Relaxed crystal structures

AuBe (P213), relaxed in PBE:
{"group": "P2_13", "cell": {"a": 4.713}, "sites": [["Au", "4a", 0.0947, 0.0947, 0.0947], ["Be", "4a", 0.4039, 0.4039, 0.4039]]}

CsAu (Pm-3m), relaxed in PBE:
{"group": "Pm-3m", "cell": {"a": 4.372}, "sites": [["Cs", "1a", 0, 0, 0], ["Au", "1b", 0.5, 0.5, 0.5]]}

Na2AuBi (Cmcm), relaxed in PBE:
{"group": "Cmcm", "cell": {"a": 9.586, "b": 7.666, "c": 6.01}, "sites": [["Na", "8g", 0.1794, 0.6801, 0.25], ["Au", "4a", 0, 0, 0], ["Bi", "4c", 0, 0.3088, 0.25]]}

CsAu (P63/mmc), relaxed in PBE:
{"group": "P6_3/mmc", "cell": {"a": 6.291, "c": 7.368}, "sites": [["Cs", "2c", "1/3", "2/3", 0.25], ["Au", "2d", "1/3", "2/3", 0.75]]}

CsAu (P63/mmc), relaxed in PBE:
{"group": "P6_3/mmc", "cell": {"a": 5.098, "c": 9.092}, "sites": [["Cs", "2a", 0, 0, 0], ["Au", "2c", "1/3", "2/3", 0.25]]}

KAu (Fm-3m), relaxed in PBE:
{"group": "Fm-3m", "cell": {"a": 6.828}, "sites": [["K", "4a", 0, 0, 0], ["Au", "4b", 0.5, 0.5, 0.5]]}

Cs4Au4Hg (P-3m1), relaxed in PBE:
{"group": "P-3m1", "cell": {"a": 6.251, "c": 14.754}, "sites": [["Hg", "1a", 0, 0, 0], ["Cs", "2d", "1/3", "2/3", 0.1303], ["Au", "2d", "1/3", "2/3", 0.3786], ["Cs", "2d", "1/3", "2/3", 0.6282], ["Au", "2d", "1/3", "2/3", 0.8833]]}

CsAu (Cmcm), relaxed in PBE:
{"group": "Cmcm", "cell": {"a": 5.112, "b": 12.9, "c": 5.11}, "sites": [["Cs", "4c", 0, 0.3603, 0.25], ["Au", "4c", 0, 0.0616, 0.25]]}

RbAu (Cmcm), relaxed in PBE:
{"group": "Cmcm", "cell": {"a": 4.91, "b": 12.451, "c": 4.955}, "sites": [["Rb", "4c", 0, 0.3593, 0.25], ["Au", "4c", 0, 0.0647, 0.25]]}
